Relaxed structures from a DFT study of the reaction Si-CH3 + H2 → Si-H + CH4 of one molecule with one Si-CH3 bond in organosilicate glass (SiCOH) with one methyl group to three Si (modelled as Si30C10O55H30)

They can include metastable forms, forms that only their symmetry keeps from distorting, and reference structures, such as a clean host or a free molecule. Many lattices were held, and may come from another functional. Learned potentials proposed many of the starting structures, and made any amorphous part.

A cell of the film after the reaction, with the volatile product taken out (9 C, 28 H, 55 O and 30 Si atoms), relaxed in r2SCAN+rVV10:
122
Lattice="11.9381 -0.1924 -0.2767 -0.1928 12.2302 -0.2485 -0.2786 -0.251 11.684" pbc="T T T"
C 9.212 9.779 -0.295
O 3.111 9.231 -0.15
O 1.387 11.179 -0.077
O 5.888 3.139 -0.048
O 3.44 4.178 -0.032
O 0.849 4.612 0.041
O 2.497 6.654 0.097
H 0.291 1.626 0.194
Si 7.504 10.26 0.161
Si 4.327 2.85 0.267
Si 2.284 5.122 0.592
O 10.404 5.128 0.631
H 9.847 9.814 0.592
O 4.916 7.445 0.684
O 7.81 4.741 0.763
O 7.472 11.692 0.956
C 0.692 1.46 1.197
O 6.886 9.151 1.178
H 1.568 2.102 1.321
Si 0.955 11.944 1.281
H 9.516 2.231 1.591
Si 9.192 4.678 1.617
O 11.66 10.899 1.648
H -0.088 7.95 1.717
Si 5.869 8.074 1.806
H -0.055 1.792 1.924
O 4.203 2.562 1.88
H 2.3 5.062 2.06
H 1.542 8.503 2.136
C 9.509 3.023 2.349
O 2.153 11.908 2.409
O 6.531 1.486 2.459
O 6.699 6.88 2.474
C 0.524 8.375 2.521
O 5.35 11.326 2.543
Si 6.921 -0.07 2.553
O 9.05 5.772 2.82
H 10.475 3.015 2.864
O 4.936 8.757 2.943
Si 5.311 2.378 3.034
H 8.736 2.768 3.08
Si -0.166 9.974 3.11
H 0.571 7.651 3.342
O 10.258 9.605 3.37
O 5.953 3.797 3.48
Si 7.845 6.565 3.554
Si 4.933 10.204 3.644
O 7.681 11.922 3.598
Si 2.176 11.447 3.971
O 8.404 7.924 4.2
O 3.468 10.504 4.225
O 0.81 10.628 4.267
O 4.665 1.705 4.356
Si 9.482 9.029 4.652
O 7.184 5.708 4.759
O 6.053 10.246 4.827
Si 6.333 4.358 4.949
Si 7.401 11.149 4.995
H 10.251 5.288 5.127
O 2.498 0.498 5.215
O 8.675 10.238 5.358
Si 3.801 1.337 5.676
O 7.274 3.248 5.713
O 10.557 8.409 5.666
O 4.951 4.647 5.757
C 10.199 5.594 6.176
O 7.348 -0.034 6.445
H 9.145 5.711 6.448
O 0.779 7.138 6.391
O 3.363 2.675 6.476
Si 11.124 7.145 6.494
O 4.714 0.413 6.645
Si 3.803 4.193 6.821
H 10.608 4.778 6.784
O 2.475 5.12 6.789
H 7.514 9.074 7.189
Si 7.476 3.106 7.324
Si 1.949 6.553 7.348
Si 6.134 0.428 7.419
O 3.241 7.541 7.384
O 6.455 1.954 7.862
O 8.954 2.78 7.902
O 7.07 4.563 7.89
O 11.03 7.56 8.072
O 5.675 6.716 8.201
C 7.721 9.415 8.207
H 8.583 10.086 8.168
O 4.467 4.347 8.304
H 2.289 9.732 8.266
O 5.888 11.677 8.445
Si 4.427 7.721 8.475
O 4.925 9.242 8.468
Si 5.819 5.181 8.695
H 1.289 11.105 8.738
O 1.29 6.459 8.846
H 8.008 8.528 8.782
Si 6.199 10.148 8.932
C 2.125 10.469 9.056
H 3.016 11.097 9.117
H 10.544 0.51 9.379
H 8.8 0.207 9.474
Si 9.228 2.591 9.521
Si 0.056 7.276 9.562
C 9.615 0.829 9.862
H 3.762 1.388 9.88
O 3.843 7.237 9.891
O 10.421 3.585 9.989
O 7.868 3.011 10.308
O 6.146 5.053 10.269
O 11.17 6.107 10.263
O 0.522 8.573 10.4
O 6.246 10.155 10.554
H 9.38 10.192 10.643
Si 1.651 9.728 10.671
H 9.694 0.636 10.937
C 3.525 1.173 10.928
H 2.458 0.953 10.994
Si 11.046 4.68 11.004
H 8.958 8.507 10.991
H 4.082 0.275 11.219
Si 6.793 3.86 11.169
Si 3.38 7.461 11.409

A cell of the film after the gas was taken out (10 C, 30 H, 55 O and 30 Si atoms), relaxed in r2SCAN+rVV10:
125
Lattice="11.9381 -0.1924 -0.2767 -0.1928 12.2302 -0.2485 -0.2786 -0.251 11.684" pbc="T T T"
C 9.132 9.654 -0.269
O 3.032 9.136 -0.135
O 1.305 11.082 -0.059
O 5.818 3.064 -0.033
O 3.363 4.09 0.021
O 0.78 4.517 0.086
O 2.411 6.558 0.096
H 0.165 1.525 0.213
Si 7.431 10.157 0.188
Si 4.259 2.765 0.286
O 10.331 5.06 0.637
H 9.769 9.68 0.618
Si 2.21 5.04 0.657
O 4.823 7.343 0.713
O 7.737 4.666 0.779
O 7.418 11.585 0.99
C 0.619 1.375 1.195
O 6.797 9.051 1.198
H 1.509 2.007 1.251
Si 0.876 11.86 1.291
H 9.481 2.168 1.595
Si 9.124 4.607 1.625
H 11.858 1.541 1.679
O 11.575 10.829 1.665
H -0.153 7.855 1.798
Si 5.776 7.979 1.83
O 4.157 2.443 1.895
H 1.472 8.429 2.221
C 9.452 2.954 2.357
O 2.075 11.829 2.419
O 6.491 1.39 2.487
C 2.24 5.023 2.497
O 6.605 6.785 2.504
Si 6.863 -0.17 2.581
C 0.447 8.313 2.593
O 5.284 11.236 2.565
O 8.981 5.706 2.825
H 10.412 2.957 2.884
H 2.184 4 2.883
H 3.164 5.476 2.875
H 1.397 5.59 2.903
Si 11.685 9.728 2.865
O 4.845 8.669 2.965
Si 5.264 2.28 3.052
H 8.674 2.683 3.078
H 0.483 7.625 3.445
O 10.171 9.551 3.4
O 5.895 3.706 3.493
Si 7.771 6.483 3.567
O 7.614 11.819 3.632
Si 4.852 10.118 3.665
Si 2.099 11.38 3.985
O 8.321 7.849 4.203
O 3.386 10.428 4.239
O 0.724 10.581 4.293
O 4.617 1.614 4.378
Si 9.399 8.947 4.673
O 7.132 5.615 4.775
O 5.968 10.155 4.853
Si 6.274 4.269 4.962
Si 7.319 11.053 5.029
H 10.207 5.191 5.122
O 2.432 0.434 5.222
O 8.589 10.14 5.401
Si 3.74 1.259 5.692
O 7.207 3.156 5.733
O 10.479 8.309 5.67
O 4.891 4.572 5.762
C 10.154 5.491 6.173
H 9.099 5.594 6.448
O 0.718 7.064 6.392
O 7.267 -0.125 6.475
O 3.302 2.602 6.483
Si 11.061 7.051 6.498
O 4.637 0.332 6.673
Si 3.741 4.12 6.825
H 10.574 4.677 6.776
O 2.415 5.048 6.782
H 7.446 8.993 7.224
Si 7.408 3.021 7.345
Si 6.057 0.346 7.449
Si 1.888 6.478 7.35
O 3.179 7.467 7.396
O 6.384 1.873 7.886
O 8.885 2.696 7.924
O 7.003 4.482 7.904
O 10.961 7.461 8.076
O 5.61 6.64 8.215
C 7.651 9.341 8.239
H 8.509 10.016 8.196
O 4.399 4.273 8.311
H 2.229 9.657 8.284
Si 4.361 7.641 8.494
O 4.856 9.163 8.493
O 5.81 11.599 8.478
Si 5.752 5.104 8.707
O 1.229 6.375 8.845
H 7.943 8.459 8.819
H 1.221 11.024 8.759
Si 6.127 10.07 8.961
C 2.056 10.387 9.079
H 2.944 11.018 9.151
H 10.452 0.406 9.407
H 8.704 0.124 9.484
Si 9.159 2.503 9.543
Si -0.009 7.181 9.566
C 9.523 0.734 9.882
H 3.669 1.34 9.881
O 3.78 7.152 9.908
O 10.362 3.481 10.017
O 7.799 2.936 10.326
O 6.078 4.977 10.281
O 11.114 6.003 10.263
O 0.447 8.483 10.403
O 6.173 10.075 10.583
Si 1.575 9.635 10.686
H 9.308 10.061 10.668
C 3.459 1.1 10.93
H 9.588 0.537 10.957
H 2.398 0.859 11.013
Si 10.988 4.586 11.024
H 8.864 8.381 11.018
H 4.04 0.207 11.19
Si 6.723 3.785 11.184
Si 3.296 7.363 11.423
